Relaxed structures from a DFT study of BCl3 adsorbed on Si(111), with one H on each top Si atom

They can include metastable forms and reference structures, such as a clean host or a free molecule. Learned potentials proposed many of the starting structures, and made any amorphous part.

A slab (BCl3H18Si54), relaxed in r2SCAN+rVV10 with the first 27 atoms held:
76
Lattice="11.531 0 0 -5.7655 9.9862 0 0 0 31" pbc="T T F"
H 1.922 1.11 5
H 5.766 1.11 5
H 9.609 1.11 5
H 0 4.438 5
H 3.844 4.438 5
H 7.687 4.438 5
H -1.922 7.767 5
H 1.922 7.767 5
H 5.766 7.767 5
Si 1.922 1.11 6.496
Si 5.766 1.11 6.496
Si 9.609 1.11 6.496
Si 0 4.438 6.496
Si 3.844 4.438 6.496
Si 7.687 4.438 6.496
Si -1.922 7.767 6.496
Si 1.922 7.767 6.496
Si 5.766 7.767 6.496
Si 0 0 7.28
Si 3.844 0 7.28
Si 7.687 0 7.28
Si -1.922 3.329 7.28
Si 1.922 3.329 7.28
Si 5.766 3.329 7.28
Si -3.844 6.657 7.28
Si 0 6.657 7.28
Si 3.844 6.657 7.28
Si 0.001 0 9.629
Si 3.844 0 9.629
Si 7.688 0 9.626
Si -1.921 3.329 9.629
Si 1.922 3.328 9.63
Si 5.766 3.329 9.629
Si -3.843 6.657 9.63
Si 0.001 6.657 9.629
Si 3.844 6.656 9.629
Si 0.001 2.219 10.417
Si 3.845 2.219 10.417
Si 7.689 2.217 10.412
Si -1.921 5.547 10.418
Si 1.923 5.547 10.417
Si 5.766 5.547 10.418
Si -3.843 8.876 10.418
Si 0.002 8.877 10.412
Si 3.844 8.877 10.412
Si 0.001 2.218 12.769
Si 3.845 2.219 12.769
Si 7.689 2.216 12.761
Si -1.92 5.547 12.771
Si 1.923 5.547 12.769
Si 5.766 5.547 12.771
Si -3.842 8.876 12.77
Si 0.004 8.877 12.761
Si 3.843 8.877 12.762
Si 1.924 1.109 13.532
Si 5.768 1.108 13.528
Si 9.61 1.108 13.528
Si 0.002 4.437 13.533
Si 3.845 4.437 13.533
Si 7.689 4.432 13.524
Si -1.915 7.769 13.524
Si 1.924 7.767 13.529
Si 5.763 7.769 13.525
H 1.924 1.11 15.029
H 5.771 1.106 15.024
H 9.608 1.107 15.024
H 0.004 4.436 15.029
H 3.844 4.436 15.029
H 7.689 4.411 15.018
H -1.898 7.779 15.018
H 1.924 7.77 15.024
H 5.747 7.779 15.018
Cl -2.325 5.775 17.395
Cl 6.192 5.785 17.407
B -3.83 6.651 17.404
Cl -3.824 8.391 17.409

A slab (BCl3H18Si54), relaxed in r2SCAN+rVV10 with the first 27 atoms held:
76
Lattice="11.531 0 0 -5.7655 9.9862 0 0 0 31" pbc="T T F"
H 1.922 1.11 5
H 5.766 1.11 5
H 9.609 1.11 5
H 0 4.438 5
H 3.844 4.438 5
H 7.687 4.438 5
H -1.922 7.767 5
H 1.922 7.767 5
H 5.766 7.767 5
Si 1.922 1.11 6.496
Si 5.766 1.11 6.496
Si 9.609 1.11 6.496
Si 0 4.438 6.496
Si 3.844 4.438 6.496
Si 7.687 4.438 6.496
Si -1.922 7.767 6.496
Si 1.922 7.767 6.496
Si 5.766 7.767 6.496
Si 0 0 7.28
Si 3.844 0 7.28
Si 7.687 0 7.28
Si -1.922 3.329 7.28
Si 1.922 3.329 7.28
Si 5.766 3.329 7.28
Si -3.844 6.657 7.28
Si 0 6.657 7.28
Si 3.844 6.657 7.28
Si 0.001 -0.001 9.628
Si 3.843 -0.001 9.628
Si 7.688 0 9.629
Si -1.922 3.328 9.629
Si 1.922 3.33 9.63
Si 5.766 3.328 9.629
Si -3.843 6.658 9.628
Si 0.001 6.657 9.63
Si 3.843 6.657 9.63
Si 0.001 2.218 10.414
Si 3.844 2.218 10.414
Si 7.688 2.219 10.417
Si -1.922 5.548 10.414
Si 1.923 5.547 10.424
Si 5.767 5.548 10.414
Si -3.843 8.876 10.417
Si 0 8.876 10.414
Si 3.845 8.876 10.414
Si 0.001 2.216 12.764
Si 3.845 2.216 12.764
Si 7.688 2.218 12.769
Si -1.923 5.548 12.764
Si 1.923 5.547 12.78
Si 5.768 5.548 12.764
Si -3.843 8.876 12.769
Si 0 8.877 12.764
Si 3.846 8.877 12.764
Si 1.923 1.11 13.53
Si 5.767 1.108 13.53
Si 9.611 1.108 13.53
Si -0.004 4.434 13.525
Si 3.851 4.434 13.526
Si 7.689 4.438 13.53
Si -1.919 7.766 13.53
Si 1.923 7.773 13.526
Si 5.766 7.766 13.53
H 1.924 1.111 15.026
H 5.764 1.107 15.025
H 9.614 1.107 15.025
H -0.027 4.42 15.019
H 3.874 4.42 15.019
H 7.689 4.441 15.025
H -1.918 7.765 15.026
H 1.924 7.799 15.019
H 5.765 7.765 15.026
Cl 1.92 3.801 17.39
B 1.919 5.541 17.388
Cl 0.412 6.41 17.386
Cl 3.426 6.411 17.389

A slab (BCl3H18Si54), relaxed in r2SCAN+rVV10 with the first 27 atoms held:
76
Lattice="11.531 0 0 -5.7655 9.9862 0 0 0 31" pbc="T T F"
H 1.922 1.11 5
H 5.766 1.11 5
H 9.609 1.11 5
H 0 4.438 5
H 3.844 4.438 5
H 7.687 4.438 5
H -1.922 7.767 5
H 1.922 7.767 5
H 5.766 7.767 5
Si 1.922 1.11 6.496
Si 5.766 1.11 6.496
Si 9.609 1.11 6.496
Si 0 4.438 6.496
Si 3.844 4.438 6.496
Si 7.687 4.438 6.496
Si -1.922 7.767 6.496
Si 1.922 7.767 6.496
Si 5.766 7.767 6.496
Si 0 0 7.28
Si 3.844 0 7.28
Si 7.687 0 7.28
Si -1.922 3.329 7.28
Si 1.922 3.329 7.28
Si 5.766 3.329 7.28
Si -3.844 6.657 7.28
Si 0 6.657 7.28
Si 3.844 6.657 7.28
Si 0.001 0 9.629
Si 3.846 0 9.628
Si 7.687 0.001 9.628
Si -1.921 3.328 9.629
Si 1.922 3.328 9.629
Si 5.766 3.327 9.629
Si -3.843 6.657 9.629
Si 0.001 6.657 9.629
Si 3.844 6.657 9.629
Si 0.001 2.219 10.417
Si 3.844 2.218 10.417
Si 7.688 2.219 10.417
Si -1.921 5.547 10.417
Si 1.923 5.547 10.417
Si 5.766 5.545 10.414
Si -3.84 8.877 10.413
Si 0.002 8.876 10.417
Si 3.843 8.877 10.412
Si 0.002 2.218 12.768
Si 3.844 2.217 12.769
Si 7.689 2.219 12.769
Si -1.92 5.546 12.768
Si 1.923 5.547 12.768
Si 5.767 5.54 12.764
Si -3.836 8.878 12.764
Si 0.003 8.875 12.769
Si 3.839 8.88 12.762
Si 1.923 1.108 13.533
Si 5.768 1.108 13.531
Si 9.611 1.11 13.532
Si 0.002 4.437 13.531
Si 3.844 4.436 13.532
Si 7.691 4.438 13.533
Si -1.918 7.765 13.531
Si 1.925 7.765 13.533
Si 5.767 7.766 13.495
H 1.922 1.105 15.028
H 5.767 1.108 15.027
H 9.612 1.108 15.027
H 0.002 4.437 15.027
H 3.843 4.435 15.027
H 7.69 4.439 15.028
H -1.915 7.764 15.026
H 1.929 7.766 15.028
H 5.765 7.768 14.987
Cl 5.583 6.012 17.473
B 5.811 7.739 17.474
Cl -4.11 8.403 17.472
Cl 4.431 8.8 17.521

A slab (BCl3H18Si54), relaxed in r2SCAN+rVV10 with the first 27 atoms held:
76
Lattice="11.531 0 0 -5.7655 9.9862 0 0 0 31" pbc="T T F"
H 1.922 1.11 5
H 5.766 1.11 5
H 9.609 1.11 5
H 0 4.438 5
H 3.844 4.438 5
H 7.687 4.438 5
H -1.922 7.767 5
H 1.922 7.767 5
H 5.766 7.767 5
Si 1.922 1.11 6.496
Si 5.766 1.11 6.496
Si 9.609 1.11 6.496
Si 0 4.438 6.496
Si 3.844 4.438 6.496
Si 7.687 4.438 6.496
Si -1.922 7.767 6.496
Si 1.922 7.767 6.496
Si 5.766 7.767 6.496
Si 0 0 7.28
Si 3.844 0 7.28
Si 7.687 0 7.28
Si -1.922 3.329 7.28
Si 1.922 3.329 7.28
Si 5.766 3.329 7.28
Si -3.844 6.657 7.28
Si 0 6.657 7.28
Si 3.844 6.657 7.28
Si 0 0 9.629
Si 3.845 0.001 9.628
Si 7.686 0 9.628
Si -1.921 3.329 9.629
Si 1.922 3.329 9.629
Si 5.767 3.327 9.628
Si -3.843 6.657 9.629
Si 0 6.657 9.629
Si 3.844 6.657 9.629
Si 0.001 2.219 10.416
Si 3.845 2.22 10.416
Si 7.689 2.218 10.417
Si -1.921 5.548 10.417
Si 1.923 5.547 10.417
Si 5.767 5.545 10.413
Si -3.841 8.878 10.414
Si 0 8.876 10.417
Si 3.842 8.877 10.413
Si 0.001 2.219 12.768
Si 3.846 2.221 12.768
Si 7.69 2.217 12.769
Si -1.92 5.548 12.768
Si 1.923 5.547 12.768
Si 5.768 5.541 12.763
Si -3.838 8.88 12.764
Si -0.001 8.876 12.769
Si 3.839 8.878 12.763
Si 1.924 1.112 13.529
Si 5.767 1.109 13.531
Si 9.613 1.107 13.533
Si 0.002 4.437 13.531
Si 3.846 4.439 13.533
Si 7.691 4.436 13.53
Si -1.922 7.765 13.534
Si 1.921 7.765 13.53
Si 5.767 7.766 13.497
H 1.926 1.117 15.024
H 5.767 1.109 15.027
H 9.615 1.103 15.029
H 0.002 4.437 15.027
H 3.849 4.443 15.029
H 7.692 4.434 15.025
H -1.926 7.765 15.029
H 1.92 7.765 15.025
H 5.765 7.764 14.989
Cl 6.369 6.151 17.528
B 5.799 7.797 17.502
Cl 4.089 8.128 17.528
Cl -4.589 9.11 17.486
